Relaxed structures from a DFT study of HCHO adsorbed on Mo/Si-terminated tetragonal MoSi2(110)

They can include metastable forms and reference structures, such as a clean host or a free molecule. Learned potentials proposed many of the starting structures, and made any amorphous part.

A slab (CH2Mo28OSi56), relaxed in rev-vdW-DF2 with the first 42 atoms held:
88
Lattice="12.0174 0 0 -6.0044 10.4182 0 0 0 22.5" pbc="T T F"
Si 10.746 0.245 6
Mo 8.155 0.744 6
Si 5.564 1.243 6
Si 3.021 1.733 6
Mo 0.43 2.232 6
Si 9.857 2.732 6
Si 7.314 3.222 6
Mo 4.723 3.721 6
Si 2.132 4.22 6
Si -0.411 4.71 6
Mo -3.002 5.209 6
Si 6.424 5.708 6
Si 3.881 6.198 6
Mo 1.29 6.697 6
Si -1.301 7.197 6
Si -3.844 7.686 6
Mo 5.583 8.186 6
Si 2.992 8.685 6
Si 0.449 9.175 6
Mo -2.142 9.674 6
Si -4.733 10.173 6
Mo 0 0 8.274
Si 9.426 0.499 8.274
Si 6.884 0.989 8.274
Mo 4.293 1.488 8.274
Si 1.702 1.988 8.274
Si -0.841 2.477 8.274
Mo 8.585 2.977 8.274
Si 5.994 3.476 8.274
Si 3.451 3.966 8.274
Mo 0.86 4.465 8.274
Si -1.731 4.964 8.274
Si 7.744 5.454 8.274
Mo 5.153 5.953 8.274
Si 2.562 6.452 8.274
Si 0.019 6.942 8.274
Mo -2.572 7.441 8.274
Si 6.854 7.941 8.274
Si 4.312 8.431 8.274
Mo 1.721 8.93 8.274
Si -0.871 9.429 8.274
Si -3.413 9.919 8.274
Mo 8.162 0.744 10.526
Si 3.044 1.718 10.524
Si 9.834 2.742 10.532
Mo 4.714 3.721 10.523
Mo -3.007 5.216 10.506
Mo 1.292 6.702 10.511
Mo 5.584 8.177 10.503
Mo -2.135 9.667 10.508
Si 10.75 0.233 10.605
Si 5.579 1.238 10.566
Mo 0.427 2.226 10.607
Si 7.298 3.228 10.56
Si 2.129 4.228 10.588
Si -0.412 4.726 10.578
Si 6.418 5.707 10.567
Si 3.879 6.2 10.561
Si -1.292 7.195 10.56
Si -3.847 7.685 10.555
Si 2.996 8.684 10.558
Si 0.455 9.176 10.572
Si -4.738 10.155 10.581
Mo 4.314 1.465 12.701
Mo 8.554 3.012 12.696
Mo 5.141 5.966 12.717
Mo -2.571 7.441 12.697
Mo 1.744 8.928 12.716
Si 6.935 0.999 12.849
Si 1.88 1.976 12.779
Si -0.996 2.549 12.791
Si 5.948 3.474 12.835
Mo 0.853 4.502 12.756
Si -1.788 4.999 12.814
Si 7.757 5.476 12.816
Si 2.529 6.439 12.803
Si 0.048 6.961 12.826
Si 6.841 7.926 12.804
Si 4.349 8.459 12.782
Si -0.887 9.414 12.827
Si -3.361 9.882 12.797
Mo -5.98 10.379 12.774
Si 9.404 0.529 12.883
Si 3.479 3.966 12.874
O 0.979 1.56 14.255
C 0.055 2.659 14.42
H 0.647 3.609 14.692
H -0.58 2.503 15.308

A slab (CH2Mo28OSi56), relaxed in rev-vdW-DF2 with the first 42 atoms held:
88
Lattice="12.0174 0 0 -6.0044 10.4182 0 0 0 22.5" pbc="T T F"
Si 10.746 0.245 6
Mo 8.155 0.744 6
Si 5.564 1.243 6
Si 3.021 1.733 6
Mo 0.43 2.232 6
Si 9.857 2.732 6
Si 7.314 3.222 6
Mo 4.723 3.721 6
Si 2.132 4.22 6
Si -0.411 4.71 6
Mo -3.002 5.209 6
Si 6.424 5.708 6
Si 3.881 6.198 6
Mo 1.29 6.697 6
Si -1.301 7.197 6
Si -3.844 7.686 6
Mo 5.583 8.186 6
Si 2.992 8.685 6
Si 0.449 9.175 6
Mo -2.142 9.674 6
Si -4.733 10.173 6
Mo 0 0 8.274
Si 9.426 0.499 8.274
Si 6.884 0.989 8.274
Mo 4.293 1.488 8.274
Si 1.702 1.988 8.274
Si -0.841 2.477 8.274
Mo 8.585 2.977 8.274
Si 5.994 3.476 8.274
Si 3.451 3.966 8.274
Mo 0.86 4.465 8.274
Si -1.731 4.964 8.274
Si 7.744 5.454 8.274
Mo 5.153 5.953 8.274
Si 2.562 6.452 8.274
Si 0.019 6.942 8.274
Mo -2.572 7.441 8.274
Si 6.854 7.941 8.274
Si 4.312 8.431 8.274
Mo 1.721 8.93 8.274
Si -0.871 9.429 8.274
Si -3.413 9.919 8.274
Si 10.752 0.242 10.544
Mo 8.148 0.732 10.546
Mo 0.442 2.234 10.516
Mo 4.727 3.72 10.522
Mo -3 5.208 10.513
Mo 1.294 6.713 10.542
Mo 5.584 8.185 10.514
Mo -2.156 9.67 10.498
Si 5.568 1.237 10.565
Si 3.026 1.734 10.562
Si 9.861 2.737 10.566
Si 7.316 3.213 10.58
Si 2.137 4.221 10.571
Si -0.407 4.709 10.572
Si 6.428 5.704 10.566
Si 3.884 6.196 10.569
Si -1.303 7.191 10.567
Si -3.851 7.681 10.559
Si 2.991 8.688 10.596
Si 0.439 9.184 10.559
Si -4.728 10.174 10.562
Mo 0 0.006 12.698
Mo 4.315 1.46 12.702
Mo 8.601 2.97 12.726
Mo 0.87 4.47 12.72
Mo 5.157 5.954 12.717
Mo -2.583 7.439 12.704
Si -0.959 9.413 12.746
Si 9.495 0.571 12.76
Si 1.695 1.982 12.83
Si -0.797 2.483 12.825
Si 3.474 3.944 12.823
Si -1.752 4.982 12.828
Si 7.771 5.45 12.822
Si 2.566 6.475 12.841
Si 0.026 6.927 12.843
Si 6.829 7.951 12.824
Si 4.348 8.414 12.828
Mo 1.731 8.904 12.839
Si -3.417 9.902 12.829
Si 5.974 3.5 12.852
Si 6.886 1.13 13.019
O 0.954 10.3 14.36
C 2.077 9.628 14.898
H 2.899 10.292 15.202
H 1.747 8.945 15.691
